Relaxed structures: Fm-3m CaO(100) on F-43m BN(110)

5 cells of CaO(100) on 6 of BN(110), with [031] along [001]; the film is strained by +1.1% and −4.7% in the plane and +1.2% along its normal. The learned potential PET-MAD placed the film on the substrate, for up to three pairs of terminations. DFT then relaxed up to 6 Å on each side of the interface, with the rest of the substrate held and the rest of the film rigid, and the same atoms of each slab alone.

The interface (66 B, 40 Ca, 66 N and 40 O atoms), relaxed in r2SCAN+rVV10:
212
Lattice="0 7.2211 0 -7.6592 0 0 0 0 46.08" pbc="T T F"
N -6.383 2.765 6.803
N -3.83 2.765 6.803
N -1.277 2.765 6.803
N -6.383 6.375 6.803
N -3.83 6.375 6.803
N -1.277 6.375 6.803
B -5.107 3.421 7.022
B -2.554 3.421 7.022
B -0.001 3.421 7.022
B -5.107 7.031 7.022
B -2.554 7.031 7.022
B -0.001 7.031 7.022
N -5.106 0.923 8.044
N -2.553 0.923 8.044
N 0 0.923 8.044
B -6.383 1.801 8.026
B -3.83 1.801 8.026
B -1.277 1.801 8.026
N -5.106 4.534 8.044
N -2.553 4.534 8.044
N 0 4.534 8.044
B -6.383 5.412 8.026
B -3.83 5.412 8.026
B -1.277 5.412 8.026
N -6.383 2.706 9.351
N -3.83 2.706 9.351
N -1.277 2.706 9.351
B -5.106 3.607 9.367
B -2.553 3.607 9.367
B 0 3.607 9.367
N -6.383 6.317 9.351
N -3.83 6.317 9.351
N -1.277 6.317 9.351
B -5.106 7.217 9.367
B -2.553 7.217 9.367
B 0 7.217 9.367
N -5.106 0.903 10.619
N -2.553 0.903 10.619
N 0 0.903 10.619
B -6.383 1.805 10.619
B -3.83 1.805 10.619
B -1.276 1.805 10.619
N -5.106 4.513 10.619
N -2.553 4.513 10.619
N 0 4.513 10.619
B -6.383 5.416 10.619
B -3.83 5.416 10.619
B -1.276 5.416 10.619
B -5.106 0 11.896
B -2.553 0 11.896
B 0 0 11.896
N -6.383 2.708 11.896
N -3.83 2.708 11.896
N -1.276 2.708 11.896
B -5.106 3.611 11.896
B -2.553 3.611 11.896
B 0 3.611 11.896
N -6.383 6.319 11.896
N -3.83 6.319 11.896
N -1.276 6.319 11.896
N -5.106 0.903 13.173
N -2.553 0.903 13.173
N 0 0.903 13.173
B -6.383 1.805 13.173
B -3.83 1.805 13.173
B -1.276 1.805 13.173
N -5.106 4.513 13.173
N -2.553 4.513 13.173
N 0 4.513 13.173
B -6.383 5.416 13.173
B -3.83 5.416 13.173
B -1.276 5.416 13.173
B -5.106 0 14.449
B -2.553 0 14.449
B 0 0 14.449
N -6.383 2.708 14.449
N -3.83 2.708 14.449
N -1.276 2.708 14.449
B -5.106 3.611 14.449
B -2.553 3.611 14.449
B 0 3.611 14.449
N -6.383 6.319 14.449
N -3.83 6.319 14.449
N -1.276 6.319 14.449
N -5.106 0.903 15.726
N -2.553 0.903 15.726
N 0 0.903 15.726
B -6.383 1.805 15.726
B -3.83 1.805 15.726
B -1.276 1.805 15.726
N -5.106 4.513 15.726
N -2.553 4.513 15.726
N 0 4.513 15.726
B -6.383 5.416 15.726
B -3.83 5.416 15.726
B -1.276 5.416 15.726
N -6.382 2.702 16.999
N -3.828 2.704 17
N -1.275 2.703 16.995
B -7.658 3.604 16.986
B -5.105 3.601 16.994
B -2.551 3.604 16.984
N -6.379 6.312 16.99
N -3.83 6.315 16.996
N -1.272 6.313 17.002
B -7.655 7.211 16.982
B -5.105 7.213 16.983
B -2.551 7.211 16.989
N -5.105 0.918 18.309
N -2.56 0.91 18.309
N -0.001 0.918 18.298
B -6.385 1.794 18.325
B -3.827 1.797 18.332
B -1.284 1.788 18.325
N -7.657 4.529 18.308
N -5.103 4.516 18.313
N -2.554 4.537 18.303
B -6.375 5.399 18.323
B -3.834 5.404 18.324
B -1.276 5.409 18.338
B -2.553 3.443 19.331
B -0.007 3.412 19.324
B -7.65 7.045 19.33
B -5.103 7.026 19.326
B -5.106 3.433 19.399
B -2.559 7.05 19.375
N -3.818 2.762 19.55
N -1.287 2.76 19.529
N -6.378 6.369 19.518
N -6.39 2.749 19.558
N -3.833 6.352 19.55
N -1.269 6.389 19.562
O -3.426 0.532 22.32
Ca -2.663 2.671 22.302
O -5.001 3.468 22.334
Ca -4.211 5.607 22.305
Ca -5.779 1.286 22.364
O -0.368 1.951 22.447
Ca -7.274 4.152 22.414
O -1.924 4.824 22.375
Ca -1.135 6.998 22.391
O -6.519 6.333 22.471
Ca -3.448 0.532 24.742
O -5.731 1.27 24.737
O -2.691 2.692 24.732
Ca -4.967 3.432 24.741
O -7.275 4.142 24.748
Ca -1.929 4.853 24.75
O -4.205 5.592 24.738
Ca -0.391 1.97 24.763
Ca -6.501 6.317 24.768
O -1.163 7.02 24.754
O -3.447 0.532 27.162
Ca -5.745 1.254 27.162
O -0.383 1.976 27.162
Ca -2.681 2.699 27.162
O -4.979 3.421 27.162
Ca -7.277 4.143 27.162
O -1.915 4.865 27.162
Ca -4.213 5.587 27.162
O -6.511 6.309 27.162
Ca -1.149 7.031 27.162
Ca -3.447 0.532 29.586
O -5.745 1.254 29.586
Ca -0.383 1.976 29.586
O -2.681 2.699 29.586
Ca -4.979 3.421 29.586
O -7.277 4.143 29.586
Ca -1.915 4.865 29.586
O -4.213 5.587 29.586
Ca -6.511 6.309 29.586
O -1.149 7.031 29.586
O -3.447 0.532 32.011
Ca -5.745 1.254 32.011
O -0.383 1.976 32.011
Ca -2.681 2.699 32.011
O -4.979 3.421 32.011
Ca -7.277 4.143 32.011
O -1.915 4.865 32.011
Ca -4.213 5.587 32.011
O -6.511 6.309 32.011
Ca -1.149 7.031 32.011
Ca -3.447 0.532 34.435
O -5.745 1.254 34.435
Ca -0.383 1.976 34.435
O -2.681 2.699 34.435
Ca -4.979 3.421 34.435
O -7.277 4.143 34.435
Ca -1.915 4.865 34.435
O -4.213 5.587 34.435
Ca -6.511 6.309 34.435
O -1.149 7.031 34.435
O -3.449 0.533 36.837
Ca -5.741 1.254 36.848
O -0.386 1.978 36.837
Ca -2.677 2.698 36.848
O -4.981 3.422 36.837
Ca -7.272 4.142 36.848
O -1.918 4.866 36.837
Ca -4.209 5.586 36.848
O -6.513 6.31 36.837
Ca -1.145 7.031 36.848
Ca -3.446 0.53 39.247
O -5.745 1.252 39.208
Ca -0.382 1.974 39.247
O -2.681 2.696 39.208
Ca -4.978 3.418 39.247
O -7.277 4.141 39.208
Ca -1.914 4.862 39.247
O -4.213 5.585 39.208
Ca -6.51 6.307 39.247
O -1.149 7.029 39.208

The strained slab of Fm-3m CaO(100) alone (40 Ca and 40 O atoms), relaxed in r2SCAN+rVV10:
80
Lattice="0 7.2211 0 -7.6592 0 0 0 0 30.24" pbc="T T F"
O -3.451 0.52 6.709
Ca -5.748 1.242 6.685
O -0.388 1.964 6.709
Ca -2.685 2.686 6.685
O -4.983 3.408 6.709
Ca -7.28 4.13 6.685
O -1.919 4.852 6.709
Ca -4.216 5.574 6.685
O -6.515 6.297 6.709
Ca -1.153 7.019 6.685
Ca -3.451 0.52 9.072
O -5.749 1.242 9.061
Ca -0.387 1.964 9.072
O -2.685 2.686 9.061
Ca -4.983 3.408 9.072
O -7.281 4.13 9.061
Ca -1.919 4.853 9.072
O -4.217 5.575 9.061
Ca -6.515 6.297 9.072
O -1.153 7.019 9.061
O -3.451 0.521 11.481
Ca -5.749 1.243 11.481
O -0.388 1.965 11.481
Ca -2.685 2.687 11.481
O -4.983 3.409 11.481
Ca -7.281 4.131 11.481
O -1.919 4.853 11.481
Ca -4.217 5.576 11.481
O -6.515 6.298 11.481
Ca -1.153 7.02 11.481
Ca -3.451 0.521 13.905
O -5.749 1.243 13.905
Ca -0.388 1.965 13.905
O -2.685 2.687 13.905
Ca -4.983 3.409 13.905
O -7.281 4.131 13.905
Ca -1.919 4.853 13.905
O -4.217 5.576 13.905
Ca -6.515 6.298 13.905
O -1.153 7.02 13.905
O -3.451 0.521 16.329
Ca -5.749 1.243 16.329
O -0.388 1.965 16.329
Ca -2.685 2.687 16.329
O -4.983 3.409 16.329
Ca -7.281 4.131 16.329
O -1.919 4.853 16.329
Ca -4.217 5.576 16.329
O -6.515 6.298 16.329
Ca -1.153 7.02 16.329
Ca -3.451 0.521 18.754
O -5.749 1.243 18.754
Ca -0.388 1.965 18.754
O -2.685 2.687 18.754
Ca -4.983 3.409 18.754
O -7.281 4.131 18.754
Ca -1.919 4.853 18.754
O -4.217 5.576 18.754
Ca -6.515 6.298 18.754
O -1.153 7.02 18.754
O -3.453 0.522 21.155
Ca -5.745 1.242 21.167
O -0.39 1.966 21.155
Ca -2.681 2.686 21.167
O -4.985 3.41 21.155
Ca -7.277 4.131 21.167
O -1.922 4.855 21.155
Ca -4.213 5.575 21.167
O -6.517 6.299 21.155
Ca -1.149 7.019 21.167
O -5.749 1.241 23.527
O -2.685 2.685 23.527
O -7.281 4.129 23.527
O -4.217 5.573 23.527
O -1.153 7.018 23.527
Ca -3.45 0.518 23.566
Ca -0.386 1.963 23.566
Ca -4.982 3.407 23.566
Ca -1.918 4.851 23.566
Ca -6.514 6.295 23.566
